Relaxed structures from a DFT study of self-trapped holes (a peroxide at charge +2) in amorphous In-Ga-Zn oxide (In:Ga:Zn = 1:3:2)

They can include metastable forms and reference structures, such as a clean host or a free molecule. Learned potentials proposed many of the starting structures, and made any amorphous part.

A periodic cell (Ga36In12O96Zn24, charge +2), relaxed in r2SCAN:
168
Lattice="12.8171 0 0 0 12.8171 0 0 0 12.8171" pbc="T T T"
O 12.772 0.426 0.022
Ga 3.247 10.163 0.163
O 2.831 11.936 0.449
O 4.914 9.387 0.543
O 12.54 10.727 0.46
Ga 2.857 5.007 0.689
Ga 12.809 5.143 0.661
O 11.76 6.676 0.69
O 6.3 6.947 0.79
Zn 4.444 7.517 0.836
Ga 9.763 0.569 0.898
O 12.535 3.288 0.965
O 6.004 12.21 0.972
Ga 4.335 2.634 1.189
In 0.266 8.781 1.158
Ga 9.385 9.088 1.15
Zn 7.783 3.295 1.609
O 4.367 4.456 1.604
O 8.962 7.317 1.625
O 2.361 9.383 1.644
Zn 6.221 10.326 1.553
O 8.329 1.326 1.675
Ga 12.562 12.163 1.701
O 1.436 5.384 1.771
O 11.047 9.074 2.034
O 8.128 10.152 1.965
Zn 2.661 0.124 2.088
Ga 6.68 0.668 2.073
O 6.043 2.454 2.271
Ga 7.276 7.049 2.321
O 10.826 12.684 2.25
O 3.778 6.862 2.514
O 0.749 0.712 2.607
O 3.495 1.755 2.585
Ga 0.114 2.457 2.609
In 10.818 6.943 2.606
O 8.765 4.351 2.939
O 11.616 5.076 2.929
O 0.498 7.629 2.99
O 4.994 10.462 3.109
Ga 4.611 5.341 3.245
Ga 3.167 10.221 3.2
O 0.103 11.017 3.231
O 6.441 5.66 3.287
Ga 2.305 7.549 3.328
O 11.214 2.291 3.386
Ga 10.417 3.915 3.617
Zn 0.611 5.315 3.623
O 6.136 0.361 3.81
O 7.344 8.239 3.759
Ga 8.266 9.867 3.81
O 2.702 11.894 3.753
O 1.054 3.421 3.853
Ga 10.827 0.546 4.002
In 11.494 9.711 4.062
Ga 5.673 2.173 4.219
O 4.491 3.765 4.441
Ga 7.602 4.7 4.368
O 10.443 7.797 4.42
O 2.72 8.952 4.419
In 2.76 2.463 4.473
Ga 5.579 11.532 4.473
Ga 0.93 12.181 4.522
O 9.732 10.661 4.583
O 2.613 6.136 4.776
O 7.198 2.995 4.935
O 7.204 10.839 4.935
O 9.337 0.706 5.03
O 4.084 6.268 5.027
O 12.104 0.041 5.202
O 10.022 4.191 5.409
O 1.786 0.948 5.458
Zn 6.954 7.62 5.467
O 0.092 5.808 5.602
O 4.645 1.483 5.796
O 7.475 5.789 5.843
Zn 11.604 7.395 5.856
O 12.428 9.162 5.877
Zn 1.608 9.247 5.959
In 8.889 2.393 6.111
O 4.744 11.302 6.073
In 8.63 11.867 6.119
O 1.381 11.178 6.168
In 3.115 12.463 6.411
In 4.639 4.814 6.529
Ga 1.7 6.004 6.502
Zn 12.727 1.083 6.782
In 11.686 4.527 6.787
O 2.572 4.393 6.881
O 7.603 0.989 7.139
Zn 8.92 5.535 7.09
O 2.082 7.672 7.125
O 6.499 8.406 7.074
Ga 5.831 1.72 7.203
O 11.388 2.506 7.26
Zn 5.68 10.152 7.306
Zn 12.304 10.575 7.289
O 10.69 6.479 7.382
O 5.846 3.553 7.541
O 10.224 11.169 7.617
O 7.426 11.015 7.746
O 8.973 3.578 7.822
O 1.346 1.718 8.07
O 4.608 6.315 8.155
Ga 1.717 3.483 8.317
O 12.537 12.424 8.296
O 0.279 4.677 8.365
Ga 3.35 7.778 8.46
O 3.049 12.264 8.495
O 4.095 9.481 8.596
Ga 8.855 10.243 8.569
In 6.481 7.171 8.672
O 12.272 9.076 8.702
Ga 10.322 2.683 8.798
O 7.964 5.759 8.834
Ga 10.995 7.788 8.805
O 5.613 1.068 8.889
Zn 7.142 3.951 8.921
Ga 1.361 0.099 9.124
O 9.247 8.557 9.142
Ga 10.832 12.183 9.19
In 7.695 0.594 9.324
O 9.908 0.978 9.259
Zn 4.024 0.705 9.769
O 2.803 3.724 9.793
O 2.642 6.806 9.849
Ga 3.37 10.736 9.866
O 8.949 11.515 9.932
Zn 3.973 5.307 10.014
Zn 9.5 5.578 10.028
O 7.689 2.591 10.193
O 10.458 3.87 10.228
O 11.256 6.577 10.174
Zn 12.418 4.767 10.256
Zn 0.253 9.763 10.343
O 1.558 11.254 10.302
O 11.619 11.187 10.548
O 2.27 1.008 10.665
O 5.692 4.724 10.683
O 6.371 7.646 10.652
O 4.563 11.907 10.832
O 0.174 2.851 10.966
Zn 8.353 8.424 10.99
Ga 2.024 2.799 11.2
O 3.464 9.465 11.27
O 7.173 0.136 11.364
Ga 1.759 7.018 11.44
Zn 6.217 2.973 11.466
Zn 9.085 2.994 11.532
Zn 5.47 9.167 11.454
O 8.872 6.605 11.563
Ga 8.162 11.447 11.615
O 0.734 5.44 11.757
O 7.321 9.872 11.806
O 0.706 8.477 11.859
In 6.93 5.883 11.961
Zn 10.777 7.195 11.97
Zn 1.476 12.424 11.953
Ga 5.478 12.806 12.13
O 10.102 9.126 12.242
Ga 11.051 10.789 12.193
Ga 12.138 2.085 12.386
O 5.076 1.788 12.471
O 10.308 1.884 12.531
O 3.235 6.494 12.489
O 7.67 3.931 12.622
O 2.777 3.266 12.803
O 9.59 11.802 12.756

A periodic cell (Ga36In12O96Zn24, charge +2), relaxed in HSE06:
168
Lattice="12.8171 0 0 0 12.8171 0 0 0 12.8171" pbc="T T T"
O 12.767 0.424 0.02
Ga 3.263 10.166 0.161
O 2.829 11.929 0.435
O 4.923 9.377 0.537
O 12.515 10.734 0.469
Ga 2.853 5.006 0.701
Ga 12.811 5.134 0.662
O 11.728 6.625 0.687
O 6.307 6.931 0.805
Ga 9.751 0.57 0.895
Zn 4.452 7.511 0.858
O 12.533 3.283 0.972
O 6.003 12.223 0.959
Ga 4.336 2.636 1.183
In 0.282 8.814 1.165
Ga 9.392 9.067 1.161
Zn 6.216 10.342 1.545
Zn 7.786 3.294 1.611
O 4.355 4.448 1.616
O 8.969 7.307 1.65
O 2.374 9.393 1.636
O 8.314 1.322 1.663
Ga 12.539 12.166 1.706
O 1.43 5.362 1.781
O 11.057 9.06 2.03
O 8.13 10.132 1.953
Zn 2.646 0.107 2.076
Ga 6.664 0.682 2.063
O 6.04 2.464 2.279
Ga 7.281 7.043 2.334
O 10.811 12.698 2.254
O 3.777 6.845 2.531
O 0.738 0.704 2.596
O 3.489 1.738 2.551
Ga 0.108 2.446 2.606
In 10.843 6.936 2.597
O 8.771 4.339 2.951
O 11.617 5.076 2.961
O 0.512 7.641 2.952
O 4.991 10.472 3.104
Ga 3.172 10.208 3.197
O 0.069 11.024 3.242
Ga 4.615 5.324 3.252
O 6.44 5.657 3.303
Ga 2.303 7.537 3.326
O 11.213 2.294 3.383
Ga 10.419 3.914 3.63
Zn 0.619 5.263 3.635
O 2.681 11.872 3.731
O 6.116 0.37 3.791
O 1.07 3.381 3.848
O 7.338 8.243 3.76
Ga 8.255 9.868 3.795
Ga 10.835 0.559 4.007
In 11.485 9.696 4.059
Ga 5.69 2.174 4.235
In 2.775 2.419 4.43
O 4.48 3.743 4.445
Ga 7.611 4.695 4.369
O 10.469 7.785 4.401
O 2.718 8.941 4.409
Ga 5.576 11.544 4.462
Ga 0.931 12.172 4.523
O 9.725 10.626 4.588
O 2.615 6.146 4.798
O 7.214 2.993 4.94
O 7.212 10.882 4.888
O 4.052 6.225 5.032
O 9.363 0.7 5.064
O 12.125 0.075 5.196
O 1.833 0.927 5.445
O 10.043 4.157 5.423
Zn 6.953 7.604 5.465
O 0.095 5.791 5.614
O 4.681 1.474 5.801
O 7.533 5.798 5.819
Zn 11.608 7.386 5.848
Zn 1.604 9.24 5.95
O 12.425 9.159 5.866
In 8.888 2.389 6.122
O 4.741 11.294 6.056
In 8.644 11.847 6.101
O 1.382 11.173 6.165
In 3.113 12.436 6.412
In 4.594 4.79 6.546
Ga 1.691 6.01 6.514
Zn 12.714 1.084 6.799
In 11.689 4.529 6.797
O 2.555 4.407 6.906
Zn 8.934 5.537 7.091
O 2.074 7.67 7.139
O 6.446 8.361 7.072
O 7.616 0.996 7.165
Ga 5.846 1.724 7.209
O 11.403 2.526 7.291
Zn 5.678 10.129 7.284
Zn 12.298 10.563 7.294
O 10.704 6.481 7.387
O 5.851 3.566 7.52
O 10.241 11.181 7.618
O 7.458 10.951 7.668
O 8.982 3.576 7.822
O 1.348 1.723 8.062
O 4.587 6.305 8.16
Ga 1.699 3.483 8.326
O 12.541 12.432 8.312
O 0.27 4.678 8.374
Ga 3.34 7.782 8.472
O 3.048 12.272 8.487
O 4.077 9.485 8.598
Ga 8.872 10.252 8.554
In 6.455 7.147 8.673
O 12.286 9.07 8.704
Ga 10.325 2.693 8.81
O 7.959 5.767 8.821
Ga 11.004 7.793 8.81
O 5.627 1.103 8.902
Zn 7.154 3.953 8.902
Ga 1.366 0.109 9.12
O 9.27 8.577 9.138
Ga 10.833 12.193 9.19
In 7.711 0.644 9.341
O 9.921 0.992 9.278
Zn 4.026 0.706 9.752
O 2.789 3.728 9.794
O 2.648 6.827 9.876
Ga 3.369 10.746 9.868
O 8.919 11.544 9.897
Zn 3.961 5.307 10.02
Zn 9.495 5.595 10.022
O 7.701 2.619 10.201
O 10.451 3.885 10.232
O 11.246 6.588 10.178
Zn 12.414 4.779 10.264
Zn 0.252 9.774 10.348
O 1.56 11.264 10.294
O 11.587 11.171 10.546
O 6.372 7.647 10.637
O 2.262 1.02 10.654
O 5.688 4.749 10.702
O 4.56 11.928 10.828
O 0.172 2.858 10.985
Zn 8.35 8.431 10.97
Ga 2.018 2.805 11.201
O 3.476 9.486 11.269
O 7.174 0.147 11.355
Zn 5.475 9.174 11.443
Zn 6.227 3.002 11.473
Zn 9.097 3.021 11.549
Ga 1.757 7.022 11.462
O 8.854 6.612 11.556
Ga 8.161 11.46 11.589
O 0.734 5.448 11.765
O 7.32 9.89 11.763
O 0.708 8.481 11.882
Zn 1.482 12.438 11.947
In 6.928 5.896 11.966
Zn 10.757 7.188 11.98
Ga 5.484 0.006 12.119
Ga 11.034 10.786 12.197
O 10.092 9.126 12.253
Ga 12.136 2.081 12.395
O 5.091 1.801 12.473
O 10.309 1.889 12.543
O 3.221 6.5 12.518
O 7.676 3.952 12.629
O 9.582 11.815 12.736
O 2.785 3.276 12.793

A periodic cell (Ga36In12O96Zn24, charge +1, net moment 1 μB), relaxed in r2SCAN:
168
Lattice="12.8171 0 0 0 12.8171 0 0 0 12.8171" pbc="T T T"
O 12.774 0.445 0.024
Ga 3.279 10.233 0.135
O 12.52 10.763 0.432
O 2.894 12.018 0.412
O 4.928 9.439 0.516
Ga 0.011 5.137 0.66
Ga 2.879 5.059 0.719
O 11.706 6.596 0.669
O 6.333 7.034 0.757
Ga 9.744 0.585 0.909
Zn 4.466 7.573 0.866
O 12.562 3.284 0.972
O 6.008 12.217 0.989
In 0.298 8.862 1.145
Ga 4.332 2.688 1.235
Ga 9.377 9.067 1.182
Zn 7.772 3.333 1.637
O 2.366 9.477 1.585
Zn 6.239 10.325 1.57
O 8.314 1.343 1.683
O 4.311 4.495 1.719
O 8.997 7.296 1.664
Ga 12.543 12.166 1.698
O 1.434 5.433 1.77
O 11.05 9.094 2.015
O 8.121 10.103 2.021
Zn 2.683 0.118 2.098
Ga 6.663 0.693 2.082
O 6.037 2.479 2.292
Ga 7.294 7.019 2.311
O 10.809 12.678 2.253
O 0.754 0.681 2.6
O 3.476 1.767 2.593
Ga 0.116 2.42 2.597
In 10.909 6.947 2.602
O 3.854 6.972 2.566
O 8.846 4.317 2.94
O 0.469 7.737 2.916
O 11.702 5.074 2.983
O 6.511 5.513 3.109
O 4.98 10.455 3.101
Ga 3.158 10.182 3.186
O 0.081 11.018 3.228
Ga 2.266 7.467 3.342
O 11.213 2.272 3.359
Ga 4.617 5.437 3.372
Ga 10.481 3.918 3.646
Zn 0.681 5.237 3.678
O 2.697 11.865 3.744
O 6.104 0.38 3.813
O 7.249 8.165 3.78
O 1.016 3.336 3.885
Ga 8.212 9.751 3.877
Ga 10.825 0.55 4.006
In 11.486 9.698 4.054
Ga 5.679 2.197 4.25
Ga 7.643 4.693 4.327
O 10.484 7.78 4.41
O 2.679 8.918 4.392
In 2.772 2.483 4.49
O 4.48 3.76 4.491
O 2.355 5.941 4.471
Ga 5.555 11.541 4.453
Ga 0.935 12.179 4.51
O 9.692 10.567 4.63
O 7.224 2.994 4.94
O 7.178 10.855 4.905
O 9.34 0.698 5.041
O 4.838 6.335 5.119
O 12.11 0.045 5.199
O 1.798 0.941 5.446
O 10.063 4.164 5.43
Zn 6.461 7.417 5.363
O 0.027 5.804 5.679
O 4.662 1.465 5.833
O 7.567 5.803 5.767
Zn 11.607 7.395 5.881
O 12.421 9.173 5.885
Zn 1.604 9.258 5.942
In 8.913 2.401 6.133
O 4.722 11.287 6.054
In 8.622 11.845 6.094
O 1.378 11.184 6.174
Ga 1.789 6.023 6.252
In 3.122 12.476 6.416
In 4.68 4.831 6.535
Zn 12.741 1.098 6.777
In 11.678 4.525 6.847
O 2.587 4.431 6.854
O 2.152 7.645 7.011
O 6.441 8.377 7
Zn 8.922 5.597 7.067
O 7.63 0.997 7.174
Ga 5.851 1.724 7.227
O 11.366 2.477 7.271
Zn 5.677 10.125 7.251
Zn 12.312 10.592 7.291
O 10.679 6.508 7.418
O 5.859 3.552 7.57
O 10.238 11.201 7.634
O 7.436 10.957 7.693
O 8.996 3.608 7.843
O 1.374 1.748 8.048
O 4.607 6.316 8.208
Ga 1.725 3.529 8.301
O 12.55 12.455 8.309
O 0.221 4.601 8.441
Ga 3.329 7.77 8.428
O 3.054 12.285 8.5
In 6.48 7.217 8.646
O 4.054 9.488 8.57
Ga 8.866 10.269 8.573
O 12.297 9.092 8.707
Ga 10.335 2.704 8.827
O 7.957 5.793 8.814
Ga 11.008 7.814 8.822
O 5.629 1.066 8.911
Zn 7.167 3.977 8.921
Ga 1.373 0.146 9.125
O 9.266 8.593 9.162
Ga 10.841 12.216 9.191
O 9.929 1.008 9.328
In 7.71 0.641 9.364
Zn 4.035 0.722 9.783
O 2.808 3.756 9.783
O 2.615 6.84 9.846
Ga 3.362 10.751 9.848
O 8.896 11.56 9.922
Zn 3.975 5.339 9.997
Zn 9.497 5.605 10.006
O 7.689 2.63 10.219
O 11.253 6.598 10.188
O 10.448 3.895 10.261
Zn 12.41 4.782 10.296
O 1.554 11.296 10.311
Zn 0.254 9.798 10.354
O 11.575 11.178 10.542
O 6.373 7.676 10.629
O 2.283 1.056 10.663
O 5.677 4.74 10.712
O 4.564 11.919 10.839
O 0.181 2.864 10.986
Zn 8.346 8.448 10.995
Ga 2.034 2.853 11.205
O 3.455 9.491 11.256
O 7.15 0.176 11.397
Zn 5.465 9.183 11.438
Zn 6.209 2.995 11.494
O 8.853 6.617 11.547
Ga 1.764 7.046 11.45
Zn 9.083 3.039 11.567
Ga 8.129 11.479 11.619
O 0.76 5.452 11.762
O 7.31 9.897 11.798
O 0.684 8.493 11.857
In 6.915 5.908 11.96
Zn 10.745 7.193 11.982
Zn 1.494 12.479 11.955
Ga 5.446 0.011 12.161
Ga 11.009 10.788 12.193
O 10.072 9.127 12.255
Ga 12.134 2.096 12.391
O 5.072 1.815 12.514
O 3.24 6.551 12.517
O 10.305 1.904 12.552
O 7.661 3.959 12.644
O 2.805 3.329 12.799
O 9.567 11.823 12.753

A periodic cell (Ga36In12O96Zn24, charge +1, net moment 1 μB), relaxed in HSE06:
168
Lattice="12.8171 0 0 0 12.8171 0 0 0 12.8171" pbc="T T T"
O 12.78 0.443 0.028
Ga 3.308 10.245 0.141
O 12.501 10.775 0.437
O 2.901 12.02 0.403
O 4.941 9.423 0.526
Ga 2.869 5.037 0.687
Ga 0.013 5.115 0.675
O 11.642 6.496 0.662
O 6.332 7.003 0.786
Ga 9.739 0.582 0.901
Zn 4.466 7.559 0.892
O 12.563 3.264 0.992
O 6.01 12.228 0.968
Ga 4.332 2.672 1.21
In 0.334 8.915 1.156
Ga 9.395 9.047 1.189
Zn 7.793 3.329 1.63
O 2.394 9.498 1.584
Zn 6.24 10.342 1.566
O 8.303 1.339 1.66
O 4.331 4.481 1.657
O 9.008 7.292 1.684
Ga 12.528 12.173 1.7
O 1.45 5.386 1.764
O 11.07 9.079 2.004
O 8.136 10.107 1.992
Zn 2.679 0.103 2.098
Ga 6.654 0.702 2.066
O 6.042 2.489 2.297
Ga 7.308 7.025 2.326
O 10.803 12.703 2.253
O 0.754 0.666 2.598
O 3.497 1.751 2.571
Ga 0.122 2.404 2.613
O 3.857 6.94 2.597
In 10.952 6.94 2.593
O 8.849 4.317 2.943
O 0.495 7.744 2.858
O 11.721 5.078 3.025
O 4.994 10.469 3.112
O 6.509 5.538 3.155
Ga 3.178 10.166 3.192
O 0.055 11.022 3.231
Ga 4.621 5.385 3.302
O 11.221 2.283 3.376
Ga 2.257 7.434 3.362
Ga 10.489 3.932 3.651
Zn 0.735 5.162 3.688
O 2.686 11.839 3.732
O 6.119 0.388 3.795
O 7.282 8.204 3.768
Ga 8.234 9.794 3.841
O 1.065 3.274 3.89
Ga 10.833 0.564 4.01
In 11.485 9.681 4.048
Ga 5.715 2.214 4.24
Ga 7.669 4.699 4.336
O 10.49 7.781 4.38
O 2.689 8.902 4.387
In 2.816 2.424 4.472
O 4.471 3.806 4.478
O 2.357 5.97 4.524
Ga 5.578 11.559 4.453
Ga 0.933 12.173 4.503
O 9.711 10.579 4.613
O 7.243 3.009 4.944
O 7.205 10.879 4.887
O 9.364 0.698 5.068
O 4.974 6.334 5.135
O 12.132 0.079 5.189
O 1.854 0.903 5.443
O 10.048 4.155 5.431
Zn 6.64 7.524 5.42
O 12.809 5.792 5.732
O 4.698 1.522 5.783
O 7.582 5.824 5.757
Zn 11.58 7.377 5.868
Zn 1.585 9.231 5.923
O 12.407 9.158 5.874
In 8.924 2.405 6.136
O 4.752 11.319 6.058
In 8.649 11.84 6.085
O 1.362 11.159 6.159
Ga 1.739 6.029 6.266
In 3.092 12.397 6.415
In 4.612 4.802 6.56
Zn 12.707 1.097 6.796
O 2.559 4.45 6.885
In 11.646 4.532 6.87
O 2.14 7.643 7.027
Zn 8.904 5.6 7.088
O 6.471 8.398 7.078
O 7.632 1.029 7.174
Ga 5.859 1.74 7.202
O 11.344 2.491 7.28
Zn 5.69 10.145 7.274
Zn 12.292 10.562 7.293
O 10.651 6.515 7.43
O 5.851 3.568 7.55
O 10.243 11.196 7.63
O 7.46 10.988 7.669
O 8.995 3.613 7.841
O 1.349 1.748 8.042
O 4.578 6.315 8.189
Ga 1.69 3.524 8.309
O 12.538 12.452 8.32
Ga 3.306 7.777 8.441
O 0.189 4.582 8.459
O 3.033 12.28 8.488
O 4.032 9.493 8.578
Ga 8.863 10.275 8.562
In 6.441 7.186 8.67
O 12.291 9.079 8.714
Ga 10.318 2.704 8.835
O 7.93 5.789 8.823
Ga 10.994 7.814 8.829
O 5.622 1.078 8.877
Zn 7.172 3.963 8.902
Ga 1.361 0.146 9.117
O 9.266 8.61 9.161
Ga 10.83 12.211 9.194
In 7.7 0.653 9.346
O 9.919 1.006 9.318
Zn 4.026 0.717 9.745
O 2.786 3.752 9.778
O 2.619 6.859 9.872
Ga 3.352 10.757 9.856
O 8.896 11.568 9.903
Zn 3.95 5.336 10.008
Zn 9.482 5.611 10.01
O 7.684 2.628 10.211
O 11.232 6.602 10.194
O 10.429 3.895 10.26
Zn 12.399 4.788 10.313
O 1.549 11.294 10.306
Zn 0.245 9.798 10.359
O 11.559 11.17 10.546
O 2.266 1.054 10.639
O 6.355 7.664 10.636
O 5.655 4.76 10.738
O 4.551 11.944 10.824
O 0.17 2.866 11.009
Zn 8.337 8.446 10.982
Ga 2.018 2.842 11.194
O 3.473 9.515 11.266
O 7.144 0.167 11.362
Zn 5.468 9.184 11.44
Zn 6.214 3.017 11.491
O 8.825 6.619 11.545
Ga 1.756 7.046 11.474
Zn 9.083 3.039 11.567
Ga 8.135 11.484 11.595
O 0.762 5.453 11.776
O 7.306 9.911 11.752
O 0.687 8.496 11.882
Zn 1.501 12.483 11.95
In 6.904 5.912 11.971
Zn 10.721 7.176 11.996
Ga 5.454 0.018 12.139
Ga 10.997 10.78 12.194
O 10.065 9.123 12.262
Ga 12.133 2.089 12.41
O 5.092 1.816 12.508
O 3.233 6.554 12.534
O 10.305 1.9 12.555
O 7.664 3.966 12.641
O 9.562 11.83 12.738
O 2.807 3.309 12.777
